Relaxed structures from a DFT study of interstitial F at the coincidence interface of tetragonal WSi2(110) with Ti-terminated TiN(111)

They can include metastable forms and reference structures, such as a clean host or a free molecule. Learned potentials proposed many of the starting structures, and made any amorphous part.

A periodic cell (FN27Si48Ti36W24), relaxed in r2SCAN with the first 30 atoms held:
136
Lattice="9.0291 0 0 4.4596 7.8509 0 1.1133 0.648 23.2139" pbc="T T T"
N 1.393 0.815 18.825
N 4.409 0.815 18.827
N 7.416 0.819 18.832
N 2.883 3.438 18.827
N 5.902 3.44 18.822
N 8.902 3.415 18.766
N 4.371 6.05 18.832
N 7.362 6.061 18.766
N 10.405 6.061 18.758
Ti 8.887 5.177 19.726
Ti 10.403 2.574 19.937
Ti 7.372 7.781 19.937
Ti 4.415 2.574 20.029
Ti 7.415 2.587 19.98
Ti 5.908 5.177 19.98
Ti 11.872 5.18 19.973
Ti 10.364 7.771 19.973
Ti 13.375 7.789 20.056
Si 8.938 2.495 22.19
Si 11.162 3.832 22.215
Si 6.611 3.853 22.22
Si 6.58 6.546 22.19
Si 11.195 6.52 22.194
Si 8.841 7.819 22.215
W 6.651 1.257 22.339
W 4.374 5.169 22.339
W 8.888 5.178 22.281
W 2.152 1.257 22.361
Si 4.374 2.55 22.499
Si 13.404 7.806 22.52
Si 6.679 1.269 1.325
W 8.927 2.577 1.335
Si 6.67 3.886 1.287
Si 11.175 3.883 1.329
Si 4.398 5.188 1.325
Si 8.903 5.186 1.281
W 6.646 6.495 1.335
Si 8.892 7.805 1.329
Si 2.151 1.256 1.386
W 4.429 2.582 1.363
W 11.143 6.49 1.368
Si 13.426 7.819 1.391
W 1.055 0.619 3.617
W 5.567 0.617 3.609
Si 3.317 1.936 3.62
Si 7.822 1.938 3.6
Si 5.545 3.233 3.611
Si 10.049 3.233 3.598
W 3.281 4.544 3.609
W 7.794 4.542 3.599
Si 10.04 5.849 3.605
Si 5.544 5.852 3.6
Si 7.771 7.148 3.598
Si 12.283 7.154 3.607
Si 2.189 1.279 5.868
Si 6.688 1.281 5.871
W 4.435 2.587 5.879
W 8.95 2.586 5.871
Si 6.683 3.896 5.861
Si 11.21 3.896 5.881
Si 4.412 5.191 5.871
Si 8.911 5.192 5.856
W 6.664 6.513 5.871
W 11.178 6.512 5.854
Si 8.92 7.831 5.881
Si 13.445 7.831 5.858
Si 12.318 7.175 8.042
W 1.088 0.639 8.121
W 5.59 0.631 8.138
W 7.793 4.542 8.11
W 3.305 4.557 8.138
Si 10.081 5.874 8.072
Si 3.329 1.944 8.197
Si 7.83 1.944 8.158
Si 5.556 3.239 8.198
Si 10.081 3.24 8.153
Si 5.553 5.857 8.158
Si 7.791 7.174 8.153
Si 8.924 5.199 10.171
Si 13.415 7.813 10.185
W 11.194 6.52 10.258
W 4.46 2.601 10.439
W 8.954 2.6 10.372
Si 11.229 3.882 10.436
W 6.678 6.509 10.372
Si 8.917 7.854 10.437
Si 2.133 1.247 10.544
Si 6.76 1.224 10.533
Si 6.728 3.921 10.523
Si 4.398 5.28 10.533
F 10.355 6.032 12.103
Ti 8.68 5.058 12.729
Ti 13.39 7.8 12.67
Ti 7.361 2.555 12.768
Ti 10.429 2.579 12.773
Ti 5.853 5.146 12.767
Ti 11.996 5.081 12.781
Ti 7.389 7.802 12.773
Ti 10.338 7.929 12.781
Ti 4.367 2.548 13.012
N 8.902 1.681 13.905
N 10.38 4.292 13.934
N 5.854 6.918 13.906
N 8.854 6.913 13.933
N 11.884 6.923 13.89
N 2.858 1.669 13.985
N 5.903 1.698 14.005
N 4.387 4.303 14.005
N 7.33 4.271 13.984
Ti 1.384 0.811 15.112
Ti 7.404 0.81 15.144
Ti 8.884 3.412 15.11
Ti 4.356 6.045 15.144
Ti 7.351 6.047 15.11
Ti 10.369 6.04 15.081
Ti 4.376 0.798 15.191
Ti 2.851 3.418 15.191
Ti 5.897 3.438 15.162
N 8.879 5.173 16.334
N 7.405 2.539 16.383
N 10.395 2.54 16.373
N 4.384 2.557 16.422
N 5.86 5.192 16.383
N 11.9 5.19 16.366
N 7.338 7.792 16.373
N 10.386 7.791 16.366
N 13.377 7.791 16.369
Ti 8.917 1.687 17.61
Ti 7.371 4.295 17.58
Ti 10.418 4.305 17.575
Ti 5.866 6.927 17.61
Ti 8.884 6.94 17.576
Ti 11.875 6.916 17.612
Ti 2.895 1.689 17.655
Ti 5.899 1.688 17.663
Ti 4.378 4.302 17.663

A periodic cell (FN27Si48Ti36W24), relaxed in r2SCAN with the first 30 atoms held:
136
Lattice="9.0291 0 0 4.4596 7.8509 0 1.1133 0.648 23.2139" pbc="T T T"
N 1.393 0.815 18.825
N 4.409 0.815 18.827
N 7.416 0.819 18.832
N 2.883 3.438 18.827
N 5.902 3.44 18.822
N 8.902 3.415 18.766
N 4.371 6.05 18.832
N 7.362 6.061 18.766
N 10.405 6.061 18.758
Ti 8.887 5.177 19.726
Ti 10.403 2.574 19.937
Ti 7.372 7.781 19.937
Ti 4.415 2.574 20.029
Ti 7.415 2.587 19.98
Ti 5.908 5.177 19.98
Ti 11.872 5.18 19.973
Ti 10.364 7.771 19.973
Ti 13.375 7.789 20.056
Si 8.938 2.495 22.19
Si 11.162 3.832 22.215
Si 6.611 3.853 22.22
Si 6.58 6.546 22.19
Si 11.195 6.52 22.194
Si 8.841 7.819 22.215
W 6.651 1.257 22.339
W 4.374 5.169 22.339
W 8.888 5.178 22.281
W 2.152 1.257 22.361
Si 4.374 2.55 22.499
Si 13.404 7.806 22.52
Si 6.652 1.268 1.329
W 8.899 2.575 1.336
Si 6.643 3.885 1.286
Si 11.147 3.882 1.327
Si 4.37 5.186 1.329
Si 8.877 5.185 1.284
W 6.618 6.493 1.336
Si 8.866 7.804 1.327
Si 2.124 1.256 1.386
W 4.402 2.581 1.367
W 11.117 6.489 1.366
Si 13.399 7.818 1.393
W 1.003 0.615 3.622
W 5.516 0.614 3.61
Si 3.263 1.932 3.62
Si 7.77 1.935 3.6
Si 5.492 3.229 3.617
Si 9.997 3.23 3.6
W 3.228 4.541 3.61
W 7.743 4.54 3.602
Si 5.49 5.848 3.598
Si 9.99 5.848 3.607
Si 7.72 7.146 3.597
Si 12.229 7.151 3.612
Si 2.11 1.276 5.875
Si 6.612 1.274 5.875
W 4.36 2.58 5.88
W 8.873 2.581 5.873
Si 6.61 3.891 5.86
Si 11.134 3.891 5.881
Si 4.328 5.186 5.874
Si 8.838 5.189 5.856
W 6.585 6.508 5.87
W 11.099 6.511 5.862
Si 8.844 7.83 5.879
Si 13.361 7.824 5.869
W 0.982 0.638 8.121
W 3.204 4.549 8.14
W 7.703 4.533 8.11
Si 5.441 5.843 8.125
Si 9.988 5.872 8.082
Si 7.686 7.172 8.129
Si 12.193 7.158 8.096
W 5.48 0.629 8.16
Si 3.22 1.945 8.206
Si 7.736 1.935 8.159
Si 5.454 3.235 8.187
Si 9.986 3.241 8.155
Si 8.921 5.174 10.151
Si 13.308 7.815 10.198
W 6.524 6.543 10.288
W 11.069 6.51 10.345
W 4.315 2.607 10.433
W 8.854 2.602 10.375
Si 6.589 3.853 10.442
Si 8.872 7.852 10.444
Si 2.014 1.264 10.534
Si 11.099 3.939 10.539
Si 4.278 5.287 10.524
Si 6.654 1.229 10.551
F 7.436 6.061 12.095
Ti 9.084 5.049 12.722
Ti 5.788 5.079 12.718
Ti 13.428 7.809 12.68
Ti 7.419 7.967 12.741
Ti 7.397 2.594 12.77
Ti 10.458 2.565 12.778
Ti 11.93 5.164 12.807
Ti 10.372 7.8 12.8
Ti 4.44 2.554 13.003
N 8.937 1.688 13.91
N 7.42 4.304 13.928
N 5.891 6.927 13.886
N 8.909 6.92 13.93
N 11.919 6.93 13.911
N 2.906 1.705 14.007
N 5.955 1.675 13.974
N 4.393 4.315 13.992
N 10.465 4.282 13.985
Ti 1.417 0.817 15.138
Ti 7.436 0.814 15.118
Ti 8.935 3.42 15.113
Ti 4.386 6.054 15.143
Ti 7.405 6.053 15.067
Ti 10.423 6.051 15.123
Ti 4.439 0.807 15.189
Ti 2.888 3.438 15.159
Ti 5.933 3.429 15.184
N 8.901 5.178 16.333
N 7.426 2.545 16.373
N 10.421 2.543 16.382
N 4.419 2.563 16.419
N 5.888 5.194 16.363
N 11.928 5.194 16.381
N 7.364 7.794 16.363
N 10.412 7.797 16.374
N 13.401 7.795 16.369
Ti 2.91 1.695 17.649
Ti 8.922 1.688 17.611
Ti 7.379 4.301 17.574
Ti 10.427 4.303 17.581
Ti 5.883 6.922 17.604
Ti 8.884 6.941 17.574
Ti 11.893 6.925 17.618
Ti 5.912 1.686 17.667
Ti 4.388 4.303 17.661

A periodic cell (FN27Si48Ti36W24), relaxed in r2SCAN with the first 30 atoms held:
136
Lattice="9.0291 0 0 4.4596 7.8509 0 1.1133 0.648 23.2139" pbc="T T T"
N 1.393 0.815 18.825
N 4.409 0.815 18.827
N 7.416 0.819 18.832
N 2.883 3.438 18.827
N 5.902 3.44 18.822
N 8.902 3.415 18.766
N 4.371 6.05 18.832
N 7.362 6.061 18.766
N 10.405 6.061 18.758
Ti 8.887 5.177 19.726
Ti 10.403 2.574 19.937
Ti 7.372 7.781 19.937
Ti 4.415 2.574 20.029
Ti 7.415 2.587 19.98
Ti 5.908 5.177 19.98
Ti 11.872 5.18 19.973
Ti 10.364 7.771 19.973
Ti 13.375 7.789 20.056
Si 8.938 2.495 22.19
Si 11.162 3.832 22.215
Si 6.611 3.853 22.22
Si 6.58 6.546 22.19
Si 11.195 6.52 22.194
Si 8.841 7.819 22.215
W 6.651 1.257 22.339
W 4.374 5.169 22.339
W 8.888 5.178 22.281
W 2.152 1.257 22.361
Si 4.374 2.55 22.499
Si 13.404 7.806 22.52
Si 6.647 1.249 1.329
W 8.893 2.557 1.33
Si 6.638 3.868 1.285
Si 11.142 3.864 1.325
Si 4.366 5.169 1.329
Si 8.872 5.168 1.284
W 6.612 6.475 1.33
Si 8.859 7.786 1.325
Si 2.118 1.237 1.385
W 4.397 2.563 1.364
W 11.111 6.471 1.362
Si 13.393 7.8 1.393
W 0.99 0.58 3.612
W 5.504 0.579 3.603
Si 3.249 1.895 3.611
Si 7.759 1.899 3.598
Si 5.482 3.195 3.613
Si 9.987 3.195 3.599
W 3.219 4.505 3.604
W 7.733 4.505 3.593
Si 5.481 5.814 3.598
Si 9.981 5.813 3.603
Si 7.708 7.111 3.599
Si 12.219 7.115 3.613
Si 6.594 3.841 5.848
Si 2.091 1.22 5.866
Si 6.596 1.219 5.876
W 4.339 2.529 5.861
W 8.858 2.528 5.862
Si 11.115 3.841 5.878
Si 4.315 5.138 5.876
Si 8.827 5.141 5.851
W 6.57 6.458 5.862
W 11.085 6.455 5.853
Si 8.826 7.773 5.878
Si 13.344 7.77 5.868
W 0.957 0.56 8.114
W 5.466 0.551 8.13
Si 5.412 3.152 8.128
W 3.177 4.485 8.13
W 7.695 4.481 8.079
Si 9.961 5.801 8.105
Si 12.172 7.087 8.097
Si 3.182 1.855 8.176
Si 7.715 1.863 8.152
Si 9.961 3.174 8.154
Si 5.428 5.792 8.152
Si 7.678 7.098 8.154
Si 6.555 3.818 10.246
Si 8.809 5.13 10.228
Si 13.282 7.733 10.201
W 4.217 2.456 10.336
W 11.064 6.442 10.347
W 8.815 2.546 10.377
W 6.566 6.411 10.377
Si 1.979 1.155 10.52
Si 6.606 1.19 10.541
Si 11.07 3.883 10.489
Si 4.295 5.159 10.541
Si 8.841 7.712 10.489
F 6.027 3.513 12.099
Ti 10.504 2.581 12.745
Ti 8.94 5.208 12.716
Ti 13.434 7.824 12.67
Ti 7.428 7.867 12.744
Ti 11.947 5.178 12.789
Ti 10.397 7.838 12.788
Ti 7.579 2.514 12.872
Ti 5.925 5.355 12.871
Ti 4.422 2.58 12.961
N 7.446 4.339 13.934
N 10.444 4.318 13.914
N 11.929 6.949 13.913
N 8.908 6.956 13.913
N 2.923 1.706 13.974
N 5.961 1.708 13.981
N 9.004 1.683 13.955
N 4.425 4.347 13.981
N 5.907 7.005 13.956
Ti 1.434 0.84 15.118
Ti 8.96 3.473 15.115
Ti 7.441 6.083 15.115
Ti 10.415 6.068 15.071
Ti 4.443 0.814 15.164
Ti 7.446 0.818 15.155
Ti 2.898 3.468 15.164
Ti 5.945 3.465 15.173
Ti 4.384 6.076 15.155
N 8.919 5.196 16.343
N 4.421 2.578 16.406
N 7.437 2.561 16.378
N 10.439 2.564 16.384
N 5.895 5.209 16.378
N 11.928 5.206 16.372
N 7.382 7.817 16.384
N 10.413 7.807 16.372
N 13.41 7.81 16.388
Ti 2.916 1.702 17.649
Ti 8.932 1.698 17.612
Ti 7.379 4.299 17.584
Ti 10.433 4.313 17.57
Ti 5.882 6.934 17.612
Ti 8.898 6.949 17.571
Ti 11.891 6.926 17.616
Ti 5.911 1.7 17.667
Ti 4.394 4.307 17.667

A periodic cell (FN27Si48Ti36W24), relaxed in r2SCAN with the first 30 atoms held:
136
Lattice="9.0291 0 0 4.4596 7.8509 0 1.1133 0.648 23.2139" pbc="T T T"
N 1.393 0.815 18.825
N 4.409 0.815 18.827
N 7.416 0.819 18.832
N 2.883 3.438 18.827
N 5.902 3.44 18.822
N 8.902 3.415 18.766
N 4.371 6.05 18.832
N 7.362 6.061 18.766
N 10.405 6.061 18.758
Ti 8.887 5.177 19.726
Ti 10.403 2.574 19.937
Ti 7.372 7.781 19.937
Ti 4.415 2.574 20.029
Ti 7.415 2.587 19.98
Ti 5.908 5.177 19.98
Ti 11.872 5.18 19.973
Ti 10.364 7.771 19.973
Ti 13.375 7.789 20.056
Si 8.938 2.495 22.19
Si 11.162 3.832 22.215
Si 6.611 3.853 22.22
Si 6.58 6.546 22.19
Si 11.195 6.52 22.194
Si 8.841 7.819 22.215
W 6.651 1.257 22.339
W 4.374 5.169 22.339
W 8.888 5.178 22.281
W 2.152 1.257 22.361
Si 4.374 2.55 22.499
Si 13.404 7.806 22.52
Si 6.67 1.296 1.322
W 8.917 2.603 1.332
Si 6.659 3.913 1.288
Si 11.163 3.91 1.329
Si 4.387 5.214 1.326
Si 8.893 5.213 1.281
W 6.635 6.521 1.332
Si 8.881 7.831 1.328
Si 2.139 1.283 1.386
W 4.419 2.608 1.361
W 11.132 6.516 1.368
Si 13.414 7.846 1.391
W 1.032 0.669 3.616
W 5.546 0.67 3.6
Si 3.294 1.988 3.617
Si 7.803 1.991 3.596
Si 5.526 3.286 3.611
Si 10.03 3.285 3.597
W 3.261 4.594 3.605
W 7.776 4.594 3.597
Si 5.521 5.901 3.596
Si 10.022 5.902 3.61
Si 7.749 7.2 3.594
Si 12.261 7.205 3.611
Si 2.154 1.358 5.864
Si 6.663 1.356 5.853
W 4.407 2.665 5.868
W 8.921 2.661 5.867
Si 6.659 3.975 5.866
Si 11.178 3.976 5.883
Si 4.378 5.27 5.877
Si 8.888 5.267 5.857
W 6.632 6.587 5.861
W 11.144 6.59 5.853
Si 8.89 7.908 5.863
Si 13.408 7.902 5.874
W 1.048 0.733 8.12
W 5.556 0.739 8.094
W 7.773 4.65 8.121
W 3.256 4.669 8.124
Si 10.039 5.962 8.105
Si 7.736 7.263 8.091
Si 12.254 7.26 8.094
Si 7.797 2.041 8.154
Si 3.278 2.065 8.178
Si 10.041 3.342 8.162
Si 5.531 3.354 8.168
Si 5.509 5.955 8.169
Si 13.369 7.948 10.199
Si 8.869 7.958 10.218
Si 8.907 5.354 10.259
W 8.916 2.686 10.369
W 4.404 2.822 10.352
W 6.646 6.623 10.367
W 11.123 6.626 10.352
Si 2.148 1.349 10.538
Si 6.681 1.328 10.536
Si 6.702 4.007 10.48
Si 11.139 4.03 10.487
Si 4.347 5.408 10.528
F 4.399 0.604 12.078
Ti 5.839 5.098 12.738
Ti 8.861 5.106 12.729
Ti 13.384 7.772 12.668
Ti 7.358 2.549 12.757
Ti 10.431 2.541 12.766
Ti 11.927 5.108 12.783
Ti 7.211 7.689 12.876
Ti 10.53 7.696 12.86
Ti 4.382 2.51 12.96
N 8.907 1.657 13.909
N 7.365 4.268 13.92
N 10.405 4.27 13.917
N 8.878 6.861 13.929
N 2.871 1.636 13.986
N 5.915 1.638 13.977
N 4.377 4.271 13.965
N 5.805 6.85 13.962
N 11.932 6.858 13.963
Ti 1.382 0.793 15.148
Ti 8.897 3.404 15.069
Ti 4.362 6.009 15.13
Ti 7.371 5.986 15.119
Ti 10.379 5.983 15.123
Ti 4.398 0.754 15.169
Ti 7.422 0.791 15.154
Ti 2.855 3.395 15.163
Ti 5.908 3.404 15.158
N 8.884 5.146 16.341
N 4.394 2.538 16.405
N 7.407 2.529 16.371
N 10.401 2.529 16.373
N 5.866 5.155 16.386
N 11.907 5.157 16.384
N 7.344 7.77 16.38
N 10.394 7.77 16.377
N 13.382 7.77 16.389
Ti 8.917 1.684 17.607
Ti 7.375 4.28 17.571
Ti 10.416 4.286 17.574
Ti 5.868 6.914 17.614
Ti 8.883 6.939 17.581
Ti 11.884 6.91 17.62
Ti 2.906 1.682 17.654
Ti 5.896 1.679 17.665
Ti 4.38 4.292 17.661

A periodic cell (FN27Si48Ti36W24), relaxed in r2SCAN with the first 30 atoms held:
136
Lattice="9.0291 0 0 4.4596 7.8509 0 1.1133 0.648 23.2139" pbc="T T T"
N 1.393 0.815 18.825
N 4.409 0.815 18.827
N 7.416 0.819 18.832
N 2.883 3.438 18.827
N 5.902 3.44 18.822
N 8.902 3.415 18.766
N 4.371 6.05 18.832
N 7.362 6.061 18.766
N 10.405 6.061 18.758
Ti 8.887 5.177 19.726
Ti 10.403 2.574 19.937
Ti 7.372 7.781 19.937
Ti 4.415 2.574 20.029
Ti 7.415 2.587 19.98
Ti 5.908 5.177 19.98
Ti 11.872 5.18 19.973
Ti 10.364 7.771 19.973
Ti 13.375 7.789 20.056
Si 8.938 2.495 22.19
Si 11.162 3.832 22.215
Si 6.611 3.853 22.22
Si 6.58 6.546 22.19
Si 11.195 6.52 22.194
Si 8.841 7.819 22.215
W 6.651 1.257 22.339
W 4.374 5.169 22.339
W 8.888 5.178 22.281
W 2.152 1.257 22.361
Si 4.374 2.55 22.499
Si 13.404 7.806 22.52
Si 6.655 1.256 1.326
W 8.902 2.564 1.33
Si 6.645 3.873 1.285
Si 11.151 3.87 1.325
Si 4.374 5.175 1.327
Si 8.88 5.174 1.282
W 6.62 6.481 1.329
Si 8.867 7.792 1.324
Si 2.127 1.244 1.384
W 4.405 2.569 1.363
W 11.119 6.478 1.362
Si 13.402 7.806 1.392
W 1.007 0.594 3.614
W 5.52 0.591 3.599
Si 3.268 1.91 3.617
Si 7.776 1.913 3.594
Si 5.498 3.208 3.613
Si 10.005 3.209 3.593
W 3.235 4.518 3.602
W 7.748 4.516 3.595
Si 5.495 5.826 3.598
Si 9.995 5.824 3.603
Si 7.721 7.122 3.592
Si 12.235 7.127 3.609
W 11.109 6.47 5.848
Si 8.843 7.789 5.849
Si 2.119 1.242 5.873
Si 6.62 1.24 5.862
W 8.885 2.55 5.857
W 4.366 2.552 5.868
Si 6.616 3.863 5.854
Si 11.144 3.859 5.877
Si 4.341 5.154 5.878
Si 8.845 5.156 5.859
W 6.591 6.476 5.863
Si 13.371 7.788 5.862
W 0.995 0.587 8.116
W 5.483 0.575 8.082
Si 7.76 1.91 8.096
W 3.221 4.499 8.143
W 7.709 4.501 8.105
Si 9.985 5.817 8.086
Si 12.21 7.102 8.08
Si 3.234 1.891 8.192
Si 5.467 3.201 8.186
Si 10.002 3.202 8.159
Si 5.466 5.81 8.162
Si 7.703 7.121 8.152
Si 6.582 1.218 10.219
Si 8.85 5.176 10.196
Si 13.316 7.765 10.197
W 8.884 2.578 10.337
W 11.063 6.453 10.303
W 4.351 2.504 10.406
W 6.594 6.459 10.372
Si 2.03 1.184 10.533
Si 11.114 3.904 10.5
Si 4.313 5.225 10.534
Si 8.868 7.739 10.504
Si 6.626 3.835 10.551
F 7.414 0.871 12.225
Ti 10.473 2.566 12.749
Ti 8.926 5.182 12.682
Ti 13.578 7.773 12.686
Ti 7.472 2.716 12.841
Ti 5.893 5.176 12.765
Ti 11.931 5.199 12.794
Ti 10.289 7.737 12.782
Ti 7.411 7.838 12.757
Ti 4.449 2.58 12.984
N 8.969 1.717 13.949
N 10.433 4.314 13.919
N 5.928 6.918 13.939
N 11.916 6.927 13.937
N 2.917 1.699 13.971
N 5.939 1.704 13.986
N 4.409 4.341 13.967
N 7.421 4.363 13.961
N 8.879 6.917 13.952
Ti 1.428 0.842 15.14
Ti 7.422 0.824 15.146
Ti 2.895 3.453 15.146
Ti 8.953 3.461 15.121
Ti 10.404 6.042 15.115
Ti 7.406 6.063 15.079
Ti 4.416 0.822 15.178
Ti 5.911 3.468 15.192
Ti 4.385 6.046 15.153
N 4.411 2.573 16.409
N 7.428 2.557 16.375
N 10.43 2.556 16.377
N 5.882 5.203 16.385
N 8.906 5.188 16.351
N 11.923 5.198 16.374
N 7.366 7.811 16.382
N 10.407 7.801 16.375
N 13.402 7.805 16.375
Ti 8.923 1.693 17.617
Ti 7.378 4.298 17.577
Ti 10.432 4.304 17.577
Ti 5.88 6.929 17.612
Ti 8.891 6.948 17.574
Ti 11.891 6.929 17.623
Ti 2.911 1.702 17.651
Ti 5.913 1.692 17.663
Ti 4.384 4.306 17.665

A periodic cell (FN27Si48Ti36W24), relaxed in r2SCAN with the first 30 atoms held:
136
Lattice="9.0291 0 0 4.4596 7.8509 0 1.1133 0.648 23.2139" pbc="T T T"
N 1.393 0.815 18.825
N 4.409 0.815 18.827
N 7.416 0.819 18.832
N 2.883 3.438 18.827
N 5.902 3.44 18.822
N 8.902 3.415 18.766
N 4.371 6.05 18.832
N 7.362 6.061 18.766
N 10.405 6.061 18.758
Ti 8.887 5.177 19.726
Ti 10.403 2.574 19.937
Ti 7.372 7.781 19.937
Ti 4.415 2.574 20.029
Ti 7.415 2.587 19.98
Ti 5.908 5.177 19.98
Ti 11.872 5.18 19.973
Ti 10.364 7.771 19.973
Ti 13.375 7.789 20.056
Si 8.938 2.495 22.19
Si 11.162 3.832 22.215
Si 6.611 3.853 22.22
Si 6.58 6.546 22.19
Si 11.195 6.52 22.194
Si 8.841 7.819 22.215
W 6.651 1.257 22.339
W 4.374 5.169 22.339
W 8.888 5.178 22.281
W 2.152 1.257 22.361
Si 4.374 2.55 22.499
Si 13.404 7.806 22.52
Si 6.637 1.283 1.323
W 8.883 2.59 1.328
Si 6.626 3.901 1.284
Si 11.131 3.897 1.322
Si 4.355 5.201 1.327
Si 8.861 5.201 1.281
W 6.601 6.507 1.329
Si 8.847 7.818 1.323
Si 2.107 1.271 1.383
W 4.386 2.595 1.363
W 11.1 6.504 1.361
Si 13.382 7.833 1.391
W 0.969 0.644 3.612
W 5.481 0.644 3.595
Si 3.227 1.962 3.614
Si 7.738 1.964 3.59
Si 5.461 3.261 3.609
Si 9.968 3.261 3.587
W 3.197 4.57 3.601
W 7.711 4.569 3.593
Si 5.458 5.878 3.596
Si 9.958 5.876 3.603
Si 7.684 7.174 3.59
Si 12.197 7.179 3.607
W 8.829 2.626 5.85
Si 6.561 3.942 5.85
W 11.05 6.555 5.846
Si 8.789 7.865 5.843
Si 2.059 1.316 5.871
Si 6.561 1.315 5.852
W 4.31 2.626 5.862
Si 11.085 3.938 5.871
Si 4.283 5.234 5.877
Si 8.792 5.232 5.861
W 6.538 6.551 5.862
Si 13.315 7.861 5.861
W 0.913 0.681 8.119
W 5.409 0.678 8.082
Si 7.701 2.015 8.06
W 3.13 4.619 8.111
W 7.644 4.598 8.11
Si 9.915 5.924 8.095
Si 7.631 7.222 8.148
Si 12.142 7.202 8.097
Si 3.148 1.99 8.164
Si 5.38 3.318 8.166
Si 9.931 3.298 8.161
Si 5.393 5.913 8.161
Si 6.554 1.368 10.146
Si 8.766 5.299 10.217
W 4.162 2.717 10.348
W 11.012 6.577 10.344
Si 13.208 7.91 10.252
W 8.786 2.656 10.351
W 6.529 6.56 10.365
Si 1.978 1.278 10.501
Si 6.537 3.924 10.516
Si 10.998 4.017 10.49
Si 4.249 5.337 10.508
Si 8.796 7.884 10.518
F 6.241 1.513 11.895
Ti 10.517 2.574 12.738
Ti 8.978 5.123 12.689
Ti 13.505 7.756 12.716
Ti 11.959 5.117 12.776
Ti 5.89 5.158 12.757
Ti 7.403 7.829 12.767
Ti 4.546 2.492 12.927
Ti 7.552 2.634 12.892
Ti 10.408 7.652 12.88
N 8.985 1.665 13.928
N 4.441 4.272 13.948
N 7.448 4.326 13.931
N 10.472 4.276 13.935
N 5.925 6.904 13.918
N 8.903 6.882 13.916
N 11.956 6.901 13.931
N 2.965 1.682 13.953
N 5.983 1.66 14.114
Ti 1.436 0.816 15.122
Ti 2.932 3.412 15.134
Ti 8.978 3.43 15.124
Ti 4.4 6.033 15.13
Ti 7.423 6.037 15.07
Ti 10.433 6.011 15.125
Ti 4.438 0.776 15.198
Ti 7.465 0.797 15.161
Ti 5.95 3.446 15.2
N 8.915 5.17 16.347
N 7.45 2.544 16.386
N 10.448 2.538 16.375
N 4.423 2.557 16.408
N 5.897 5.183 16.378
N 11.945 5.172 16.374
N 7.379 7.791 16.376
N 10.423 7.775 16.386
N 13.422 7.782 16.38
Ti 8.932 1.687 17.624
Ti 7.388 4.292 17.583
Ti 10.437 4.296 17.574
Ti 5.892 6.919 17.601
Ti 8.895 6.936 17.582
Ti 11.897 6.918 17.628
Ti 2.913 1.695 17.652
Ti 5.915 1.685 17.662
Ti 4.389 4.301 17.668
